Relaxed crystal structures

Zr32N33 (P-43m), no spin, relaxed in r2SCAN:
{"group": "P-43m", "cell": {"a": 9.22}, "sites": [["N", "1a", 0, 0, 0], ["Zr", "4e", 0.1261, 0.1261, 0.1261], ["Zr", "4e", 0.6238, 0.6238, 0.6238], ["Zr", "12i", 0.1256, 0.1256, 0.6225], ["Zr", "12i", 0.625, 0.625, 0.1245], ["N", "4e", 0.8543, 0.8543, 0.8543], ["N", "4e", 0.3746, 0.3746, 0.3746], ["N", "12i", 0.8744, 0.8744, 0.3724], ["N", "12i", 0.3761, 0.3761, 0.8738]]}

HeSc32N32 (P-43m), no spin, relaxed in r2SCAN:
{"group": "P-43m", "cell": {"a": 9.016}, "sites": [["He", "1a", 0, 0, 0], ["Sc", "4e", 0.1297, 0.1297, 0.1297], ["Sc", "4e", 0.6247, 0.6247, 0.6247], ["Sc", "12i", 0.1258, 0.1258, 0.6256], ["Sc", "12i", 0.6241, 0.6241, 0.1253], ["N", "4e", 0.868, 0.868, 0.868], ["N", "4e", 0.3753, 0.3753, 0.3753], ["N", "12i", 0.8744, 0.8744, 0.374], ["N", "12i", 0.3759, 0.3759, 0.8749]]}

Zr27Ti9BN36 (Cm), no spin, relaxed in r2SCAN:
{"group": "Cm", "cell": {"a": 16.686, "b": 9.635, "c": 10.568, "beta": 100.11}, "sites": [["B", "2a", 0.0435, 0, 0.3881], ["N", "2a", 0.0579, 0, 0.5221], ["Zr", "2a", 0.0007, 0, -0.0009], ["Zr", "2a", 0.3346, 0, 0.0004], ["Zr", "2a", 0.6669, 0, 0], ["Zr", "4b", -0.0002, 0.3356, -0.0002], ["Zr", "4b", 0.3331, 0.3339, 0.0019], ["Zr", "4b", 0.6663, 0.3334, -0.002], ["Zr", "2a", 0.0805, 0, 0.7227], ["Zr", "2a", 0.4159, 0, 0.7419], ["Zr", "2a", 0.7487, 0, 0.7406], ["Zr", "4b", 0.0821, 0.3352, 0.7452], ["Zr", "4b", 0.4158, 0.3308, 0.7446], ["Zr", "4b", 0.7508, 0.334, 0.7442], ["Zr", "2a", 0.9158, 0, 0.2545], ["Zr", "2a", 0.2506, 0, 0.256], ["Zr", "2a", 0.5842, 0, 0.2582], ["Zr", "4b", 0.9174, 0.3332, 0.2565], ["Zr", "4b", 0.2515, 0.3335, 0.2577], ["Zr", "4b", 0.5846, 0.3317, 0.254], ["Ti", "2a", 0.176, 0, 0.4971], ["Ti", "2a", 0.5028, 0, 0.5029], ["Ti", "2a", 0.8341, 0, 0.5009], ["Ti", "4b", 0.1668, 0.332, 0.5006], ["Ti", "4b", 0.4954, 0.3183, 0.4969], ["Ti", "4b", 0.8326, 0.3309, 0.5027], ["N", "2a", 0.3761, 0, 0.3833], ["N", "2a", 0.7096, 0, 0.387], ["N", "4b", 0.0424, 0.3368, 0.3856], ["N", "4b", 0.3751, 0.3305, 0.3864], ["N", "4b", 0.7117, 0.3325, 0.3857], ["N", "2a", 0.9413, 0, 0.6242], ["N", "2a", 0.2922, 0, 0.6137], ["N", "2a", 0.624, 0, 0.615], ["N", "4b", 0.9564, 0.3358, 0.6139], ["N", "4b", 0.2907, 0.3335, 0.6152], ["N", "4b", 0.633, 0.3077, 0.6232], ["N", "2a", 0.1261, 0, 0.1268], ["N", "2a", 0.4589, 0, 0.1314], ["N", "2a", 0.7903, 0, 0.1279], ["N", "4b", 0.1264, 0.3355, 0.128], ["N", "4b", 0.4587, 0.3322, 0.1272], ["N", "4b", 0.7921, 0.3344, 0.1291], ["N", "2a", 0.8743, 0, 0.8711], ["N", "2a", 0.205, 0, 0.8677], ["N", "2a", 0.5419, 0, 0.872], ["N", "4b", 0.8744, 0.332, 0.8726], ["N", "4b", 0.2085, 0.3338, 0.8708], ["N", "4b", 0.542, 0.3375, 0.8674]]}

Zr27Ti9BN35 (Cm), no spin, relaxed in r2SCAN:
{"group": "Cm", "cell": {"a": 16.607, "b": 9.585, "c": 10.557, "beta": 100.07}, "sites": [["B", "2a", 0.0431, 0, 0.3882], ["Zr", "2a", -0.0003, 0, 0], ["Zr", "2a", 0.3331, 0, -0.0003], ["Zr", "2a", 0.6662, 0, -0.0026], ["Zr", "4b", 0.0003, 0.3344, -0.0004], ["Zr", "4b", 0.3329, 0.3332, 0], ["Zr", "4b", 0.6672, 0.3325, -0.0003], ["Zr", "2a", 0.0825, 0, 0.7408], ["Zr", "2a", 0.4161, 0, 0.7441], ["Zr", "2a", 0.7494, 0, 0.7424], ["Zr", "4b", 0.0821, 0.3339, 0.7412], ["Zr", "4b", 0.4155, 0.3329, 0.7408], ["Zr", "4b", 0.7493, 0.3336, 0.7408], ["Zr", "2a", 0.9173, 0, 0.2589], ["Zr", "2a", 0.251, 0, 0.2593], ["Zr", "2a", 0.5849, 0, 0.2588], ["Zr", "4b", 0.9176, 0.3329, 0.2588], ["Zr", "4b", 0.2506, 0.3339, 0.2581], ["Zr", "4b", 0.5843, 0.3329, 0.2587], ["Ti", "2a", 0.1667, 0, 0.5002], ["Ti", "2a", 0.4989, 0, 0.5002], ["Ti", "2a", 0.8323, 0, 0.4998], ["Ti", "4b", 0.1673, 0.3343, 0.5002], ["Ti", "4b", 0.5003, 0.3334, 0.5008], ["Ti", "4b", 0.8339, 0.3345, 0.501], ["N", "2a", 0.3763, 0, 0.3859], ["N", "2a", 0.7096, 0, 0.3862], ["N", "4b", 0.0427, 0.3354, 0.3864], ["N", "4b", 0.3753, 0.332, 0.3864], ["N", "4b", 0.7107, 0.3325, 0.3863], ["N", "2a", 0.9565, 0, 0.616], ["N", "2a", 0.2916, 0, 0.6146], ["N", "2a", 0.6241, 0, 0.6139], ["N", "4b", 0.9567, 0.3348, 0.6147], ["N", "4b", 0.2903, 0.3337, 0.6139], ["N", "4b", 0.6244, 0.3319, 0.6157], ["N", "2a", 0.126, 0, 0.1276], ["N", "2a", 0.4588, 0, 0.1305], ["N", "2a", 0.791, 0, 0.1278], ["N", "4b", 0.1257, 0.3347, 0.1282], ["N", "4b", 0.4583, 0.3322, 0.128], ["N", "4b", 0.7923, 0.3337, 0.1303], ["N", "2a", 0.8749, 0, 0.8703], ["N", "2a", 0.2074, 0, 0.8703], ["N", "2a", 0.5414, 0, 0.87], ["N", "4b", 0.8745, 0.3322, 0.871], ["N", "4b", 0.2078, 0.3326, 0.8694], ["N", "4b", 0.5412, 0.3339, 0.8703]]}

Zr27Ti9CN35 (Cm), no spin, relaxed in r2SCAN:
{"group": "Cm", "cell": {"a": 16.588, "b": 9.576, "c": 10.546, "beta": 100.04}, "sites": [["C", "2a", 0.043, 0, 0.387], ["Zr", "2a", -0.0002, 0, -0.0003], ["Zr", "2a", 0.3331, 0, -0.0004], ["Zr", "2a", 0.6665, 0, -0.0015], ["Zr", "4b", 0.0002, 0.334, -0.0003], ["Zr", "4b", 0.3328, 0.3333, 0], ["Zr", "4b", 0.6671, 0.3326, -0.0001], ["Zr", "2a", 0.0824, 0, 0.7419], ["Zr", "2a", 0.4159, 0, 0.7435], ["Zr", "2a", 0.7493, 0, 0.7422], ["Zr", "4b", 0.082, 0.3337, 0.7409], ["Zr", "4b", 0.4154, 0.3329, 0.7406], ["Zr", "4b", 0.7494, 0.3337, 0.7407], ["Zr", "2a", 0.9183, 0, 0.2598], ["Zr", "2a", 0.251, 0, 0.2593], ["Zr", "2a", 0.5848, 0, 0.2587], ["Zr", "4b", 0.9177, 0.3332, 0.2592], ["Zr", "4b", 0.2506, 0.3339, 0.2582], ["Zr", "4b", 0.5841, 0.334, 0.2597], ["Ti", "2a", 0.1644, 0, 0.4989], ["Ti", "2a", 0.4991, 0, 0.5], ["Ti", "2a", 0.8327, 0, 0.4999], ["Ti", "4b", 0.167, 0.3343, 0.4997], ["Ti", "4b", 0.501, 0.3364, 0.4992], ["Ti", "4b", 0.834, 0.3347, 0.5011], ["N", "2a", 0.3762, 0, 0.3862], ["N", "2a", 0.7097, 0, 0.3865], ["N", "4b", 0.0429, 0.3342, 0.3864], ["N", "4b", 0.3757, 0.3327, 0.3864], ["N", "4b", 0.7101, 0.3329, 0.3864], ["N", "2a", 0.9569, 0, 0.6149], ["N", "2a", 0.2909, 0, 0.6139], ["N", "2a", 0.624, 0, 0.6138], ["N", "4b", 0.9568, 0.3341, 0.6141], ["N", "4b", 0.2902, 0.3336, 0.6136], ["N", "4b", 0.6241, 0.3328, 0.6148], ["N", "2a", 0.1257, 0, 0.1286], ["N", "2a", 0.4588, 0, 0.1302], ["N", "2a", 0.7919, 0, 0.1291], ["N", "4b", 0.1255, 0.3338, 0.129], ["N", "4b", 0.4586, 0.3328, 0.1289], ["N", "4b", 0.7924, 0.3335, 0.1305], ["N", "2a", 0.8749, 0, 0.8702], ["N", "2a", 0.2075, 0, 0.8702], ["N", "2a", 0.5414, 0, 0.87], ["N", "4b", 0.8745, 0.3324, 0.8708], ["N", "4b", 0.2076, 0.3327, 0.8693], ["N", "4b", 0.5411, 0.3334, 0.8703]]}
